Relaxed crystal structures

La8CuNi3O16 (C2/m), relaxed in r2SCAN+U:
{"group": "C2/m", "cell": {"a": 7.803, "b": 7.792, "c": 12.603, "beta": 89.81}, "sites": [["Cu", "2a", 0, 0, 0], ["Ni", "2b", 0, 0.5, 0], ["Ni", "4f", 0.25, 0.25, 0.5], ["La", "4i", 0.9927, 0, 0.3659], ["La", "4i", 0.5109, 0, 0.3634], ["La", "8j", 0.2518, 0.2612, 0.8614], ["O", "4i", 0.0523, 0, 0.1889], ["O", "4i", 0.469, 0, 0.175], ["O", "8j", 0.2492, 0.2125, 0.6775], ["O", "4i", 0.247, 0, 0.9825], ["O", "4i", 0.2533, 0, 0.4814], ["O", "4g", 0, 0.2469, 0], ["O", "4h", 0, 0.2516, 0.5]]}

SrLa15Ni8O32 (P1), relaxed in r2SCAN+U:
{"group": "P1", "cell": {"a": 10.903, "b": 11.111, "c": 6.83, "alpha": 90.02, "beta": 113.52, "gamma": 90}, "sites": [["Sr", "1a", 0.3187, 0.0065, 0.2769], ["La", "1a", 0.8191, 0.0063, 0.2757], ["La", "1a", 0.8187, 0.5047, 0.274], ["La", "1a", 0.3189, 0.5011, 0.2781], ["La", "1a", 0.1842, 0.9959, 0.7299], ["La", "1a", 0.6792, 0.9951, 0.7263], ["La", "1a", 0.1815, 0.4929, 0.7247], ["La", "1a", 0.6809, 0.4946, 0.7275], ["La", "1a", 0.431, 0.2553, 0.7253], ["La", "1a", 0.9312, 0.2554, 0.7259], ["La", "1a", 0.4314, 0.7578, 0.7229], ["La", "1a", 0.9298, 0.7564, 0.7251], ["La", "1a", 0.0698, 0.2425, 0.2726], ["La", "1a", 0.5661, 0.2427, 0.2728], ["La", "1a", 0.0692, 0.7456, 0.2761], ["La", "1a", 0.5681, 0.745, 0.2746], ["Ni", "1a", 0.0008, -0.0006, 0], ["Ni", "1a", 0.4992, -0.001, 0.0015], ["Ni", "1a", 0.0007, 0.501, 0.0001], ["Ni", "1a", 0.4992, 0.501, 0.0015], ["Ni", "1a", 0.2506, 0.2497, 0.0037], ["Ni", "1a", 0.7501, 0.2502, 0.0014], ["Ni", "1a", 0.2502, 0.7494, 0.0019], ["Ni", "1a", 0.7505, 0.75, 0.0029], ["O", "1a", 0.0828, 0.0231, 0.3556], ["O", "1a", 0.5947, 0.0244, 0.357], ["O", "1a", 0.0891, 0.5226, 0.352], ["O", "1a", 0.5872, 0.523, 0.3556], ["O", "1a", 0.9107, 0.9757, 0.6471], ["O", "1a", 0.4161, 0.9745, 0.6607], ["O", "1a", 0.9126, 0.479, 0.6455], ["O", "1a", 0.4111, 0.4794, 0.6505], ["O", "1a", 0.3373, 0.2405, 0.3537], ["O", "1a", 0.8391, 0.2293, 0.3539], ["O", "1a", 0.3368, 0.7232, 0.353], ["O", "1a", 0.8397, 0.7259, 0.3543], ["O", "1a", 0.1615, 0.2733, 0.6429], ["O", "1a", 0.6602, 0.2734, 0.6459], ["O", "1a", 0.1625, 0.7718, 0.6448], ["O", "1a", 0.6603, 0.7729, 0.6469], ["O", "1a", 0.1157, 0.1256, 0.9704], ["O", "1a", 0.3699, 0.1259, 0.9741], ["O", "1a", 0.6192, 0.1245, 0.9793], ["O", "1a", 0.869, 0.1242, 0.9755], ["O", "1a", 0.1222, 0.628, 0.9765], ["O", "1a", 0.3664, 0.628, 0.9797], ["O", "1a", 0.6183, 0.6251, 0.9792], ["O", "1a", 0.8699, 0.6249, 0.9761], ["O", "1a", 0.1293, 0.3769, 0.0174], ["O", "1a", 0.3794, 0.3769, 0.0198], ["O", "1a", 0.63, 0.3761, 0.0238], ["O", "1a", 0.881, 0.376, 0.0215], ["O", "1a", 0.1299, 0.8692, 0.0151], ["O", "1a", 0.3783, 0.8687, 0.0205], ["O", "1a", 0.6315, 0.8745, 0.0306], ["O", "1a", 0.8822, 0.8748, 0.024]]}

BaLa15Ni8O32 (P1), relaxed in r2SCAN+U:
{"group": "P1", "cell": {"a": 10.925, "b": 11.121, "c": 6.856, "alpha": 89.99, "beta": 113.44, "gamma": 89.98}, "sites": [["Ba", "1a", 0.3195, 0.0023, 0.281], ["La", "1a", 0.8195, 0.0077, 0.2793], ["La", "1a", 0.8204, 0.5045, 0.2766], ["La", "1a", 0.3173, 0.5007, 0.2771], ["La", "1a", 0.1829, 0.9937, 0.7347], ["La", "1a", 0.6808, 0.9946, 0.731], ["La", "1a", 0.1796, 0.4954, 0.7242], ["La", "1a", 0.6813, 0.4958, 0.7243], ["La", "1a", 0.4317, 0.2573, 0.7231], ["La", "1a", 0.9298, 0.2565, 0.7258], ["La", "1a", 0.431, 0.7565, 0.7244], ["La", "1a", 0.9305, 0.7554, 0.7275], ["La", "1a", 0.068, 0.2443, 0.2725], ["La", "1a", 0.5676, 0.2431, 0.2752], ["La", "1a", 0.0691, 0.7442, 0.2731], ["La", "1a", 0.5662, 0.745, 0.2754], ["Ni", "1a", -0.0023, 0.0002, -0.0037], ["Ni", "1a", 0.5012, -0.0003, 0.0023], ["Ni", "1a", -0.0013, 0.5004, -0.0021], ["Ni", "1a", 0.4999, 0.5005, 0.0003], ["Ni", "1a", 0.25, 0.2515, -0.0025], ["Ni", "1a", 0.749, 0.2519, 0.0008], ["Ni", "1a", 0.2505, 0.7477, 0.0007], ["Ni", "1a", 0.7509, 0.7494, 0.0085], ["O", "1a", 0.0786, 0.0258, 0.3629], ["O", "1a", 0.6005, 0.0288, 0.3626], ["O", "1a", 0.0871, 0.5222, 0.3512], ["O", "1a", 0.5886, 0.521, 0.3549], ["O", "1a", 0.9084, 0.977, 0.6488], ["O", "1a", 0.4266, 0.9736, 0.6737], ["O", "1a", 0.9097, 0.4786, 0.6462], ["O", "1a", 0.4135, 0.4825, 0.6495], ["O", "1a", 0.3403, 0.2511, 0.3507], ["O", "1a", 0.8364, 0.2339, 0.3533], ["O", "1a", 0.3355, 0.724, 0.3507], ["O", "1a", 0.8427, 0.7235, 0.3563], ["O", "1a", 0.1615, 0.277, 0.6415], ["O", "1a", 0.6604, 0.2753, 0.6479], ["O", "1a", 0.1664, 0.7693, 0.6427], ["O", "1a", 0.6566, 0.7715, 0.6486], ["O", "1a", 0.1136, 0.1296, 0.9673], ["O", "1a", 0.3693, 0.13, 0.9659], ["O", "1a", 0.62, 0.1284, 0.981], ["O", "1a", 0.8681, 0.1269, 0.9787], ["O", "1a", 0.1194, 0.6239, 0.9736], ["O", "1a", 0.3725, 0.6196, 0.9832], ["O", "1a", 0.6176, 0.6222, 0.9847], ["O", "1a", 0.8663, 0.6251, 0.9748], ["O", "1a", 0.1295, 0.3758, 0.0157], ["O", "1a", 0.382, 0.3792, 0.0138], ["O", "1a", 0.6268, 0.3797, 0.0201], ["O", "1a", 0.8791, 0.3756, 0.0229], ["O", "1a", 0.121, 0.8688, 0.0027], ["O", "1a", 0.3837, 0.8664, 0.0144], ["O", "1a", 0.6364, 0.8732, 0.0423], ["O", "1a", 0.8793, 0.8744, 0.024]]}

La16CuNi7O32 (P-1), relaxed in r2SCAN+U:
{"group": "P-1", "cell": {"a": 10.914, "b": 11.182, "c": 6.833, "alpha": 89.95, "beta": 113.49, "gamma": 89.98}, "sites": [["Cu", "1a", 0, 0, 0], ["Ni", "1d", 0.5, 0, 0], ["Ni", "1c", 0, 0.5, 0], ["Ni", "1e", 0.5, 0.5, 0], ["Ni", "2i", 0.2489, 0.2501, -0.0009], ["Ni", "2i", 0.7504, 0.2494, -0.0025], ["La", "2i", 0.1841, 0.9929, 0.7333], ["La", "2i", 0.682, 0.9929, 0.7212], ["La", "2i", 0.1815, 0.4959, 0.7271], ["La", "2i", 0.6821, 0.4944, 0.7268], ["La", "2i", 0.432, 0.2567, 0.728], ["La", "2i", 0.9322, 0.2581, 0.7264], ["La", "2i", 0.432, 0.7553, 0.7266], ["La", "2i", 0.9307, 0.7561, 0.7217], ["O", "2i", 0.1028, 0.0345, 0.3811], ["O", "2i", 0.5849, 0.0274, 0.3528], ["O", "2i", 0.0875, 0.5247, 0.3549], ["O", "2i", 0.5899, 0.524, 0.3553], ["O", "2i", 0.3398, 0.2253, 0.3561], ["O", "2i", 0.8394, 0.2279, 0.3539], ["O", "2i", 0.3372, 0.7252, 0.3558], ["O", "2i", 0.84, 0.7202, 0.3513], ["O", "2i", 0.1164, 0.1234, 0.9741], ["O", "2i", 0.3681, 0.1261, 0.9722], ["O", "2i", 0.6186, 0.1251, 0.9719], ["O", "2i", 0.8712, 0.1233, 0.9738], ["O", "2i", 0.1194, 0.6254, 0.9781], ["O", "2i", 0.3697, 0.6257, 0.9788], ["O", "2i", 0.6188, 0.6248, 0.9735], ["O", "2i", 0.8682, 0.6254, 0.9711]]}

La12CuNi5O24 (P-1), relaxed in r2SCAN+U:
{"group": "P-1", "cell": {"a": 16.356, "b": 5.584, "c": 6.844, "alpha": 89.92, "beta": 113.39, "gamma": 89.97}, "sites": [["Cu", "1a", 0, 0, 0], ["Ni", "2i", 0.3339, 0.0007, 0.0073], ["Ni", "2i", 0.1655, 0.5016, 0.0032], ["Ni", "1e", 0.5, 0.5, 0], ["La", "2i", 0.1231, 0.99, 0.7356], ["La", "2i", 0.4536, 0.9882, 0.7275], ["La", "2i", 0.7889, 0.9867, 0.7188], ["La", "2i", 0.2882, 0.5126, 0.731], ["La", "2i", 0.6217, 0.5113, 0.7245], ["La", "2i", 0.9537, 0.5159, 0.7204], ["O", "2i", 0.0685, 0.0653, 0.3814], ["O", "2i", 0.3922, 0.0516, 0.3584], ["O", "2i", 0.7237, 0.0503, 0.3488], ["O", "2i", 0.224, 0.4531, 0.3589], ["O", "2i", 0.5614, 0.4496, 0.3545], ["O", "2i", 0.8934, 0.448, 0.3478], ["O", "2i", 0.078, 0.2478, 0.979], ["O", "2i", 0.2462, 0.2535, 0.9816], ["O", "2i", 0.4128, 0.2498, 0.9782], ["O", "2i", 0.5789, 0.2507, 0.9698], ["O", "2i", 0.746, 0.2497, 0.9684], ["O", "2i", 0.914, 0.2462, 0.9714]]}

La16CuNi7O32 (P-1), relaxed in r2SCAN+U:
{"group": "P-1", "cell": {"a": 7.812, "b": 15.624, "c": 8.825, "alpha": 131.96, "beta": 76.3, "gamma": 91.38}, "sites": [["Cu", "1a", 0, 0, 0], ["Ni", "1c", 0, 0.5, 0], ["Ni", "1d", 0.5, 0, 0], ["Ni", "1e", 0.5, 0.5, 0], ["Ni", "2i", 0.4985, 0.2507, 0.0044], ["Ni", "2i", 0.0001, 0.2486, 0.0002], ["La", "2i", 0.8221, 0.2718, 0.7353], ["La", "2i", 0.3234, 0.5184, 0.7243], ["La", "2i", 0.8271, 0.7694, 0.7234], ["La", "2i", 0.3255, 0.0199, 0.7255], ["La", "2i", 0.8122, 0.5262, 0.7272], ["La", "2i", 0.3126, 0.7747, 0.7224], ["La", "2i", 0.8112, 0.0256, 0.7258], ["La", "2i", 0.3127, 0.2757, 0.7275], ["O", "2i", 0.8771, 0.1607, 0.3816], ["O", "2i", 0.3858, 0.3965, 0.3556], ["O", "2i", 0.879, 0.643, 0.3532], ["O", "2i", 0.3901, 0.8973, 0.3532], ["O", "2i", 0.9359, 0.3704, 0.3558], ["O", "2i", 0.4443, 0.6195, 0.3529], ["O", "2i", 0.935, 0.8733, 0.3537], ["O", "2i", 0.4324, 0.1186, 0.3548], ["O", "2i", 0.0073, 0.113, 0.9751], ["O", "2i", 0.7587, 0.9923, 0.979], ["O", "2i", 0.5043, 0.3654, 0.9761], ["O", "2i", 0.2552, 0.24, 0.9767], ["O", "2i", 0.0045, 0.6169, 0.9762], ["O", "2i", 0.7578, 0.4889, 0.9689], ["O", "2i", 0.5091, 0.8647, 0.9697], ["O", "2i", 0.2564, 0.742, 0.9729]]}

La16AgNi7O32 (P-1), relaxed in r2SCAN+U:
{"group": "P-1", "cell": {"a": 7.897, "b": 15.829, "c": 8.867, "alpha": 132.35, "beta": 75.92, "gamma": 91.66}, "sites": [["Ag", "1a", 0, 0, 0], ["Ni", "1c", 0, 0.5, 0], ["Ni", "1d", 0.5, 0, 0], ["Ni", "1e", 0.5, 0.5, 0], ["Ni", "2i", 0.4985, 0.2524, 0.0037], ["Ni", "2i", 0.0015, 0.2502, -0.0068], ["La", "2i", 0.8245, 0.2749, 0.7346], ["La", "2i", 0.3215, 0.5189, 0.7236], ["La", "2i", 0.8339, 0.7642, 0.7195], ["La", "2i", 0.3353, 0.0247, 0.7291], ["La", "2i", 0.8119, 0.5277, 0.728], ["La", "2i", 0.3204, 0.7699, 0.7178], ["La", "2i", 0.8094, 0.0298, 0.7272], ["La", "2i", 0.3147, 0.2781, 0.7249], ["O", "2i", 0.88, 0.1867, 0.3921], ["O", "2i", 0.3874, 0.3965, 0.3524], ["O", "2i", 0.8711, 0.64, 0.3536], ["O", "2i", 0.3914, 0.9014, 0.3588], ["O", "2i", 0.9382, 0.3745, 0.3535], ["O", "2i", 0.4526, 0.6148, 0.3515], ["O", "2i", 0.937, 0.8684, 0.3619], ["O", "2i", 0.456, 0.1235, 0.3559], ["O", "2i", 0.0165, 0.1125, 0.9505], ["O", "2i", 0.7532, 0.9827, 0.9481], ["O", "2i", 0.5078, 0.3635, 0.9682], ["O", "2i", 0.256, 0.2438, 0.9754], ["O", "2i", 0.0059, 0.616, 0.9788], ["O", "2i", 0.7594, 0.4877, 0.9624], ["O", "2i", 0.5101, 0.8662, 0.9775], ["O", "2i", 0.2566, 0.7414, 0.9743]]}

SrLa15Ni8O32 (Cm), relaxed in r2SCAN+U:
{"group": "Cm", "cell": {"a": 11.11, "b": 10.901, "c": 12.537, "beta": 90.01}, "sites": [["Sr", "2a", 0.2453, 0, 0.1391], ["La", "2a", 0.7475, 0, 0.1408], ["La", "2a", 0.2558, 0, 0.8651], ["La", "2a", 0.7561, 0, 0.8621], ["La", "2a", 0.9939, 0, 0.3632], ["La", "2a", 0.4929, 0, 0.363], ["La", "2a", 0.0061, 0, 0.6362], ["La", "2a", 0.5057, 0, 0.6362], ["La", "4b", 0.2552, 0.2485, 0.3636], ["La", "4b", 0.2445, 0.2497, 0.6364], ["La", "4b", 0.9942, 0.2499, 0.8618], ["La", "4b", 0.0061, 0.2502, 0.1383], ["Ni", "2a", 0.0007, 0, 0.0034], ["Ni", "2a", 0.5006, 0, 0.002], ["Ni", "4b", 0.2499, 0.2498, 0.0022], ["Ni", "4b", 0, 0.25, 0.5009], ["Ni", "2a", 0.2505, 0, 0.4992], ["Ni", "2a", 0.7499, 0, 0.4993], ["O", "2a", 0.0101, 0, 0.1766], ["O", "2a", 0.5254, 0, 0.1761], ["O", "2a", 0.9769, 0, 0.8226], ["O", "2a", 0.4778, 0, 0.8229], ["O", "4b", 0.2269, 0.2584, 0.1769], ["O", "4b", 0.2722, 0.2505, 0.823], ["O", "4b", 0.023, 0.2493, 0.6774], ["O", "4b", 0.9769, 0.251, 0.3225], ["O", "2a", 0.2258, 0, 0.6801], ["O", "2a", 0.7271, 0, 0.6777], ["O", "2a", 0.2756, 0, 0.3295], ["O", "2a", 0.7731, 0, 0.3249], ["O", "4b", 0.1235, 0.1268, 0.9877], ["O", "4b", 0.6255, 0.1246, 0.988], ["O", "4b", 0.3779, 0.1274, 0.0088], ["O", "4b", 0.875, 0.125, 0.0092], ["O", "4b", 0.1248, 0.1251, 0.4887], ["O", "4b", 0.6249, 0.1252, 0.4885], ["O", "4b", 0.3752, 0.1253, 0.5145], ["O", "4b", 0.8748, 0.1252, 0.5115]]}
